Relaxed structures from a DFT study of interstitial H in ZrO2 (P21/c)

They can include metastable forms, forms that only their symmetry keeps from distorting, and reference structures, such as a clean host or a free molecule. Many lattices were held, and may come from another functional. Learned potentials proposed many of the starting structures, and made any amorphous part.

A supercell with the defect (1 H, 48 O and 24 Zr atoms, charge -1), relaxed in r2SCAN:
73
Lattice="-6.0151 5.2249 5.2704 -6.0151 -5.2249 5.2704 3.43 0 10.5114" pbc="T T T"
O -3.501 0.856 3.444
Zr -1.779 -0.21 3.722
Zr -4.677 -2.827 4.155
Zr -4.668 2.374 4.15
O -2.943 -1.743 4.44
O -1.108 1.273 5.139
O -5.747 -1.255 5.392
O -0.634 -1.262 5.376
O -5.762 3.955 5.384
O -3.921 -3.483 6.072
O -3.907 1.728 6.073
Zr -2.191 -2.388 6.372
Zr -2.175 2.823 6.377
Zr -5.094 0.231 6.811
Zr 0.057 0.232 6.772
O -3.368 -0.878 7.098
O -6.684 -3.877 7.775
O -1.504 1.298 7.797
O -6.677 1.359 7.789
O -1.031 -1.352 8.02
O -6.198 -1.331 8.015
O -6.21 3.888 8.014
O 1.023 1.1 8.494
O -4.334 -4.339 8.664
O -9.506 0.873 8.732
O -4.344 0.893 8.71
Zr -7.781 -0.211 9.016
Zr -2.588 -0.212 9.033
Zr 2.536 -0.206 8.961
Zr -5.528 -2.842 9.396
Zr -5.545 2.394 9.437
Zr -0.357 2.259 9.503
O -8.951 -1.747 9.714
O -3.84 -1.713 9.709
O -3.858 3.528 9.736
H -0.316 0.317 10.011
O -7.131 1.267 10.415
O -2.184 1.334 10.454
O -1.572 -1.36 10.669
O -6.633 -1.274 10.657
O -4.762 -3.548 11.228
O -4.839 1.75 11.369
O 0.293 1.91 11.483
Zr -3.092 -2.417 11.643
Zr -3.065 2.826 11.651
Zr -0.818 0.218 11.949
Zr -11.119 0.221 12.056
Zr -5.982 0.207 12.072
O -9.397 -0.895 12.342
O 0.923 -0.849 12.294
O -4.268 -0.903 12.365
O -4.27 4.334 12.363
O -2.343 -3.89 13.013
O -7.55 1.336 13.043
O -2.405 1.341 13.055
O -7.08 -1.392 13.295
O -1.924 -1.348 13.274
O -1.905 3.888 13.271
O -5.223 0.866 13.987
Zr -8.626 -0.256 14.271
Zr -3.48 -0.23 14.266
Zr -6.407 2.386 14.69
O -4.67 -1.727 15.017
O -4.675 3.511 14.961
O -2.828 -3.946 15.664
O -7.971 1.242 15.662
O -2.821 1.274 15.675
O -7.513 -1.274 15.92
O -5.646 1.758 16.603
Zr -3.91 -2.357 16.899
Zr -3.905 2.843 16.877
Zr -6.822 0.213 17.297
O -5.062 -0.807 17.603

A supercell with the defect (1 H, 48 O and 24 Zr atoms, charge -1), relaxed in HSE06:
73
Lattice="-6.0151 5.2249 5.2704 -6.0151 -5.2249 5.2704 3.43 0 10.5114" pbc="T T T"
O -3.484 0.88 3.42
Zr -1.782 -0.211 3.72
Zr -4.674 -2.831 4.155
Zr -4.663 2.369 4.153
O -2.957 -1.72 4.462
O -1.092 1.276 5.132
O -5.759 -1.254 5.402
O -0.646 -1.264 5.385
O -5.773 3.954 5.393
O -3.909 -3.502 6.051
O -3.893 1.706 6.051
Zr -2.196 -2.385 6.371
Zr -2.182 2.826 6.376
Zr -5.087 0.233 6.816
Zr 0.065 0.23 6.774
O -3.378 -0.895 7.123
O -6.67 -3.875 7.767
O -1.493 1.295 7.788
O -6.663 1.356 7.781
O -1.045 -1.356 8.027
O -6.209 -1.329 8.026
O -6.223 3.89 8.022
O 1.024 1.097 8.491
O -4.323 -4.318 8.646
O -9.493 0.895 8.71
O -4.33 0.915 8.691
Zr -7.784 -0.213 9.016
Zr -2.584 -0.209 9.034
Zr 2.534 -0.211 8.96
Zr -5.521 -2.84 9.401
Zr -5.541 2.393 9.439
Zr -0.356 2.254 9.495
O -8.964 -1.726 9.738
O -3.85 -1.693 9.734
O -3.871 3.549 9.758
H -0.346 0.307 9.98
O -7.119 1.269 10.407
O -2.176 1.349 10.45
O -1.579 -1.356 10.679
O -6.646 -1.272 10.667
O -4.749 -3.564 11.219
O -4.829 1.735 11.349
O 0.315 1.882 11.448
Zr -3.096 -2.411 11.644
Zr -3.065 2.826 11.648
Zr -0.811 0.222 11.944
Zr -11.117 0.224 12.057
Zr -5.98 0.213 12.073
O 0.911 -0.869 12.313
O -9.413 -0.916 12.366
O -4.279 -0.916 12.383
O -4.28 4.316 12.385
O -2.335 -3.892 13.006
O -7.539 1.333 13.034
O -2.389 1.338 13.047
O -7.097 -1.39 13.301
O -1.939 -1.351 13.284
O -1.916 3.886 13.279
O -5.212 0.885 13.966
Zr -8.633 -0.257 14.271
Zr -3.485 -0.231 14.264
Zr -6.404 2.383 14.691
O -4.677 -1.713 15.028
O -4.682 3.522 14.98
O -2.814 -3.946 15.655
O -7.956 1.245 15.654
O -2.807 1.276 15.667
O -7.525 -1.27 15.929
O -5.632 1.736 16.582
Zr -3.911 -2.351 16.897
Zr -3.908 2.844 16.874
Zr -6.82 0.216 17.298
O -5.079 -0.833 17.626

A supercell with the defect (1 H, 48 O and 24 Zr atoms, charge -1), relaxed in PBEsol:
73
Lattice="-6.0151 5.2249 5.2704 -6.0151 -5.2249 5.2704 3.43 0 10.5114" pbc="T T T"
O -3.488 0.877 3.42
Zr -1.776 -0.214 3.721
Zr -4.673 -2.835 4.157
Zr -4.672 2.367 4.155
O -2.954 -1.724 4.456
O -1.101 1.278 5.132
O -5.75 -1.256 5.398
O -0.637 -1.257 5.377
O -5.767 3.956 5.389
O -3.909 -3.492 6.065
O -3.895 1.716 6.06
Zr -2.185 -2.377 6.374
Zr -2.174 2.836 6.371
Zr -5.085 0.234 6.819
Zr 0.054 0.238 6.772
O -3.366 -0.884 7.117
O -6.678 -3.876 7.769
O -1.507 1.307 7.786
O -6.668 1.355 7.787
O -1.023 -1.357 8.018
O -6.199 -1.332 8.016
O -6.216 3.888 8.017
O 1.016 1.089 8.507
O -4.326 -4.33 8.661
O -9.49 0.888 8.717
O -4.327 0.905 8.707
Zr -7.775 -0.22 9.014
Zr -2.553 -0.21 9.043
Zr 2.533 -0.209 8.964
Zr -5.521 -2.842 9.397
Zr -5.538 2.386 9.439
Zr -0.378 2.258 9.488
O -8.963 -1.73 9.73
O -3.833 -1.706 9.723
O -3.862 3.541 9.75
H -0.431 0.297 9.902
O -7.125 1.268 10.413
O -2.201 1.349 10.469
O -1.563 -1.369 10.685
O -6.634 -1.268 10.656
O -4.76 -3.547 11.233
O -4.837 1.755 11.368
O 0.323 1.849 11.428
Zr -3.095 -2.408 11.648
Zr -3.062 2.839 11.66
Zr -0.829 0.22 11.952
Zr -11.118 0.229 12.058
Zr -5.982 0.22 12.071
O 0.906 -0.866 12.308
O -9.408 -0.906 12.358
O -4.273 -0.902 12.374
O -4.277 4.336 12.372
O -2.341 -3.888 13.015
O -7.547 1.336 13.044
O -2.398 1.339 13.057
O -7.084 -1.388 13.294
O -1.927 -1.347 13.281
O -1.91 3.887 13.277
O -5.212 0.877 13.977
Zr -8.623 -0.259 14.274
Zr -3.478 -0.238 14.271
Zr -6.406 2.374 14.693
O -4.677 -1.724 15.017
O -4.689 3.526 14.978
O -2.816 -3.947 15.662
O -7.966 1.239 15.665
O -2.815 1.273 15.675
O -7.51 -1.276 15.924
O -5.628 1.736 16.591
Zr -3.904 -2.357 16.891
Zr -3.9 2.849 16.881
Zr -6.823 0.22 17.3
O -5.083 -0.844 17.619

A supercell with the defect (1 H, 48 O and 24 Zr atoms, charge -1), relaxed in RPBE:
73
Lattice="-6.0151 5.2249 5.2704 -6.0151 -5.2249 5.2704 3.43 0 10.5114" pbc="T T T"
O -3.517 0.829 3.472
Zr -1.775 -0.215 3.721
Zr -4.678 -2.83 4.153
Zr -4.671 2.371 4.151
O -2.925 -1.772 4.411
O -1.122 1.268 5.145
O -5.735 -1.252 5.386
O -0.623 -1.26 5.37
O -5.749 3.958 5.377
O -3.938 -3.455 6.098
O -3.925 1.756 6.1
Zr -2.189 -2.384 6.371
Zr -2.172 2.825 6.376
Zr -5.098 0.234 6.811
Zr 0.051 0.236 6.772
O -3.35 -0.85 7.069
O -6.697 -3.876 7.779
O -1.516 1.304 7.804
O -6.69 1.362 7.796
O -6.186 -1.335 8.008
O -1.015 -1.35 8.017
O -6.196 3.884 8.008
O 1.02 1.093 8.505
O -4.348 -4.363 8.684
O -4.359 0.869 8.734
O -9.523 0.842 8.761
Zr -7.778 -0.216 9.016
Zr -2.582 -0.214 9.033
Zr 2.54 -0.208 8.96
Zr -5.531 -2.846 9.393
Zr -5.548 2.388 9.439
Zr -0.362 2.256 9.508
O -8.933 -1.775 9.687
O -3.823 -1.738 9.679
O -3.845 3.506 9.711
H -0.316 0.319 10.012
O -7.143 1.26 10.424
O -2.197 1.326 10.461
O -1.562 -1.359 10.666
O -6.618 -1.273 10.651
O -4.775 -3.528 11.244
O -4.852 1.77 11.394
O 0.282 1.922 11.505
Zr -3.091 -2.414 11.641
Zr -3.063 2.832 11.654
Zr -0.824 0.22 11.951
Zr -11.12 0.224 12.054
Zr -5.989 0.21 12.074
O -9.377 -0.868 12.312
O -4.259 -0.885 12.345
O 0.938 -0.825 12.271
O -4.256 4.356 12.338
O -2.35 -3.885 13.016
O -7.563 1.343 13.05
O -2.418 1.345 13.062
O -7.068 -1.395 13.292
O -1.914 -1.349 13.268
O -1.894 3.886 13.267
O -5.238 0.846 14.012
Zr -8.623 -0.259 14.27
Zr -3.479 -0.233 14.268
Zr -6.41 2.384 14.691
O -4.667 3.497 14.94
O -4.663 -1.742 15.002
O -2.84 -3.948 15.669
O -7.982 1.238 15.667
O -2.835 1.272 15.681
O -7.501 -1.274 15.915
O -5.661 1.783 16.63
Zr -3.907 -2.357 16.897
Zr -3.903 2.847 16.879
Zr -6.823 0.215 17.297
O -5.046 -0.784 17.579
